Relaxed structures: Pnnm RuAs2(010) on P-3m1 Mg3Nb6O11(0001)

4 cells of RuAs2(010) on 2 of Mg3Nb6O11(0001), with [101] along [2-1-10]; the film is strained by +0.8% and −3.8% in the plane and +1.1% along its normal. The learned potential PET-MAD placed the film on the substrate, for up to three pairs of terminations. DFT then relaxed up to 6 Å on each side of the interface, with the rest of the substrate held and the rest of the film rigid, and the same atoms of each slab alone.

The interface (64 As, 18 Mg, 36 Nb, 66 O and 32 Ru atoms), relaxed in r2SCAN+rVV10:
216
Lattice="-3.0156 5.2232 0 -9.0469 -5.2232 0 0 0 61.44" pbc="T T F"
Mg -12.016 0.022 6.915
Mg -9.067 -1.753 7.788
Mg -2.986 -1.723 7.879
O -1.354 -0.783 8.132
O -9.043 -3.623 8.171
O -10.672 -0.798 8.174
O -7.508 -0.852 8.299
O -4.574 -0.831 8.281
O -6.021 1.678 8.28
O -6.053 -3.491 8.468
O -2.987 1.759 8.479
Nb -7.636 -4.408 9.538
Nb -6.027 -1.61 9.457
Nb -7.424 0.807 9.452
Nb -4.634 0.807 9.461
Nb -1.395 0.807 9.526
Nb -3.012 3.61 9.528
O -10.53 -2.596 10.636
O -3.011 -0.018 10.64
O -4.536 2.626 10.64
O -7.555 -2.606 10.652
O -4.519 -2.609 10.652
O -9.052 -0.014 10.652
Nb -9.042 -3.614 11.801
Nb -10.667 -0.803 11.8
Nb -7.417 -0.801 11.787
Nb -4.642 -0.808 11.786
Nb -6.032 1.604 11.786
Nb -4.411 4.417 11.799
O -9.047 -1.741 12.982
O -3.016 -1.741 12.982
O -7.634 -4.408 13.09
O -6.031 -1.631 13.09
O -7.444 0.816 13.09
O -4.619 0.816 13.09
O -1.413 0.816 13.09
O -3.016 3.592 13.09
Mg -6.031 -3.482 13.807
Mg -3.016 1.741 13.807
Mg -6.031 0 14.374
Mg 0 0 14.374
Mg -9.047 -1.741 14.941
Mg -3.016 -1.741 14.941
O -9.047 -3.592 15.659
O -10.65 -0.815 15.659
O -7.444 -0.815 15.659
O -4.619 -0.815 15.659
O -1.412 -0.816 15.659
O -6.031 1.631 15.659
O -6.031 -3.482 15.767
O -3.016 1.741 15.767
Nb -7.649 -4.416 16.956
Nb -6.031 -1.614 16.956
Nb -7.429 0.807 16.956
Nb -4.634 0.807 16.956
Nb -1.397 0.807 16.956
Nb -3.016 3.61 16.956
O -7.539 -2.612 18.097
O -4.523 -2.612 18.097
O -9.047 0 18.097
O -3.016 0 18.097
O -4.523 2.612 18.097
O -1.508 2.612 18.097
Nb -9.047 -3.609 19.238
Nb -10.665 -0.807 19.238
Nb -7.429 -0.807 19.238
Nb -4.634 -0.807 19.238
Nb -1.397 -0.807 19.238
Nb -6.031 1.614 19.238
O -9.047 -1.741 20.427
O -3.016 -1.741 20.427
O -7.634 -4.408 20.535
O -6.031 -1.631 20.535
O -7.444 0.816 20.535
O -4.619 0.816 20.535
O -1.413 0.816 20.535
O -3.016 3.592 20.535
Mg -6.031 -3.482 21.253
Mg -3.016 1.741 21.253
Mg -6.031 0 21.82
Mg 0 0 21.82
Mg -9.047 -1.741 22.386
Mg -3.016 -1.741 22.386
O -9.047 -3.592 23.104
O -10.65 -0.815 23.104
O -7.444 -0.815 23.104
O -4.619 -0.815 23.104
O -1.412 -0.816 23.104
O -6.031 1.631 23.104
O -6.031 -3.482 23.212
O -3.016 1.741 23.212
Nb -6.032 -1.621 24.398
Nb -10.661 0.799 24.403
Nb -7.437 0.805 24.396
Nb -4.624 0.811 24.402
Nb -1.403 0.811 24.402
Nb -3.012 3.619 24.416
O -10.544 -2.614 25.5
O -7.532 -2.616 25.501
O -9.036 -0.013 25.506
O -3.029 -0.012 25.512
O -7.548 2.602 25.53
O -4.532 2.603 25.507
Nb -9.041 -3.634 26.723
Nb -7.445 -0.835 26.668
Nb -4.614 -0.823 26.689
Nb -6.025 1.617 26.679
Nb -10.643 -0.843 26.767
Nb -4.428 4.393 26.761
O -9.032 -1.781 27.705
O -6.032 3.464 27.708
O -1.488 0.828 27.838
O -10.541 0.856 27.825
O -3.028 3.461 27.843
O -6.046 -1.625 27.983
O -7.417 0.787 27.955
O -4.653 0.799 28
Mg -9.007 1.721 28.66
Mg -2.996 1.7 28.69
Mg -6.035 -0.029 29.308
As -8.966 0.022 30.9
As -7.546 2.517 30.932
As -1.508 2.546 30.943
As -2.961 0.036 30.964
Ru -8.344 -2.152 31.914
Ru -6.749 0.386 31.913
Ru -5.342 3.063 31.896
Ru -0.7 0.421 31.971
As -6.014 -1.779 32.665
As -10.508 0.871 32.676
As -4.5 0.858 32.656
As -3.014 3.44 32.675
As -9.024 -1.761 34.11
As -7.487 0.832 34.139
As -1.457 0.832 34.136
As -6.016 3.456 34.099
Ru -5.239 -2.22 34.965
Ru -9.748 0.411 34.963
Ru -3.719 0.409 34.955
Ru -2.229 2.997 34.957
As -7.481 -2.654 35.797
As -11.985 -0.057 35.816
As -5.963 -0.048 35.821
As -4.468 2.562 35.796
As -10.503 -2.652 37.236
As -8.995 -0.04 37.236
As -2.963 -0.04 37.236
As -7.487 2.571 37.236
Ru -8.246 -2.214 38.084
Ru -6.739 0.398 38.084
Ru -0.707 0.398 38.084
Ru -5.231 3.01 38.084
As -5.991 -1.775 38.933
As -10.514 0.837 38.933
As -4.483 0.837 38.933
As -2.975 3.449 38.933
As -9.006 -1.774 40.365
As -7.498 0.837 40.365
As -1.467 0.838 40.365
As -5.991 3.449 40.365
Ru -5.231 -2.213 41.214
Ru -9.755 0.399 41.214
Ru -3.724 0.399 41.214
Ru -2.216 3.01 41.214
As -7.488 -2.651 42.062
As -12.011 -0.04 42.062
As -5.98 -0.04 42.062
As -4.472 2.572 42.062
As -10.503 -2.652 43.496
As -8.995 -0.04 43.496
As -2.963 -0.04 43.496
As -7.487 2.571 43.496
Ru -8.246 -2.214 44.344
Ru -6.739 0.398 44.344
Ru -0.707 0.398 44.344
Ru -5.231 3.01 44.344
As -5.991 -1.775 45.192
As -10.514 0.837 45.192
As -4.483 0.837 45.192
As -2.975 3.449 45.192
As -9.006 -1.774 46.625
As -7.498 0.837 46.625
As -1.467 0.838 46.625
As -5.991 3.449 46.625
Ru -5.231 -2.213 47.474
Ru -9.755 0.399 47.474
Ru -3.724 0.399 47.474
Ru -2.216 3.01 47.474
As -7.488 -2.651 48.321
As -12.011 -0.04 48.321
As -5.98 -0.04 48.321
As -4.472 2.572 48.321
As -10.495 -2.659 49.743
As -8.987 -0.048 49.743
As -2.956 -0.048 49.743
As -7.479 2.564 49.743
Ru -8.257 -2.21 50.586
Ru -6.749 0.401 50.586
Ru -0.717 0.401 50.586
Ru -5.241 3.013 50.586
As -6.006 -1.769 51.437
As -10.529 0.843 51.437
As -4.498 0.843 51.437
As -2.99 3.454 51.437
As -9.034 -1.762 52.873
As -7.527 0.85 52.873
As -1.495 0.85 52.873
As -6.019 3.462 52.873
Ru -5.285 -2.179 53.619
Ru -9.808 0.432 53.619
Ru -3.777 0.432 53.619
Ru -2.269 3.044 53.619
As -7.527 -2.628 54.608
As -12.051 -0.017 54.608
As -6.019 -0.017 54.608
As -4.512 2.595 54.608

The strained slab of Pnnm RuAs2(010) alone (64 As and 32 Ru atoms), relaxed in r2SCAN+rVV10:
96
Lattice="-3.0156 5.2232 0 -9.0469 -5.2232 0 0 0 38.4" pbc="T T F"
As -10.522 -2.646 7.332
As -9.015 -0.034 7.332
As -2.984 -0.034 7.332
As -7.507 2.577 7.332
Ru -8.3 -2.189 8.373
Ru -6.792 0.423 8.373
Ru -0.761 0.423 8.373
Ru -5.285 3.035 8.373
As -5.991 -1.78 9.08
As -10.514 0.831 9.08
As -4.483 0.831 9.08
As -2.975 3.443 9.08
As -9.002 -1.783 10.539
As -7.494 0.829 10.539
As -1.463 0.829 10.539
As -5.986 3.44 10.539
Ru -5.22 -2.225 11.384
Ru -9.744 0.386 11.384
Ru -3.713 0.386 11.384
Ru -2.205 2.998 11.384
As -7.461 -2.672 12.229
As -11.984 -0.06 12.229
As -5.953 -0.061 12.229
As -4.445 2.551 12.229
As -10.494 -2.661 13.659
As -8.986 -0.05 13.659
As -2.955 -0.05 13.659
As -7.479 2.562 13.659
Ru -8.238 -2.223 14.507
Ru -6.73 0.389 14.507
Ru -0.699 0.389 14.507
Ru -5.223 3 14.507
As -5.982 -1.784 15.355
As -10.506 0.828 15.355
As -4.474 0.828 15.355
As -2.967 3.439 15.355
As -8.998 -1.783 16.788
As -7.49 0.828 16.788
As -1.459 0.828 16.788
As -5.982 3.44 16.788
Ru -5.223 -2.222 17.637
Ru -9.746 0.39 17.637
Ru -3.715 0.39 17.637
Ru -2.207 3.001 17.637
As -7.479 -2.66 18.484
As -12.003 -0.049 18.484
As -5.972 -0.049 18.484
As -4.464 2.563 18.484
As -10.494 -2.661 19.918
As -8.986 -0.05 19.918
As -2.955 -0.05 19.918
As -7.479 2.562 19.918
Ru -8.238 -2.223 20.766
Ru -6.73 0.389 20.766
Ru -0.699 0.389 20.766
Ru -5.223 3 20.766
As -5.982 -1.784 21.615
As -10.506 0.828 21.615
As -4.474 0.828 21.615
As -2.967 3.439 21.615
As -8.998 -1.783 23.047
As -7.49 0.828 23.047
As -1.459 0.828 23.047
As -5.982 3.44 23.047
Ru -5.223 -2.222 23.896
Ru -9.746 0.39 23.896
Ru -3.715 0.39 23.896
Ru -2.207 3.001 23.896
As -7.479 -2.66 24.744
As -12.003 -0.049 24.744
As -5.972 -0.049 24.744
As -4.464 2.563 24.744
As -10.486 -2.668 26.166
As -8.979 -0.057 26.166
As -2.947 -0.057 26.166
As -7.471 2.555 26.166
Ru -8.248 -2.22 27.009
Ru -6.74 0.392 27.009
Ru -0.709 0.392 27.009
Ru -5.233 3.004 27.009
As -5.997 -1.778 27.86
As -10.521 0.834 27.86
As -4.49 0.834 27.86
As -2.982 3.445 27.86
As -9.026 -1.771 29.296
As -7.518 0.841 29.296
As -1.487 0.841 29.296
As -6.01 3.452 29.296
Ru -5.276 -2.189 30.042
Ru -9.8 0.423 30.042
Ru -3.768 0.423 30.042
Ru -2.261 3.034 30.042
As -7.519 -2.637 31.03
As -12.042 -0.026 31.03
As -6.011 -0.026 31.03
As -4.503 2.586 31.03
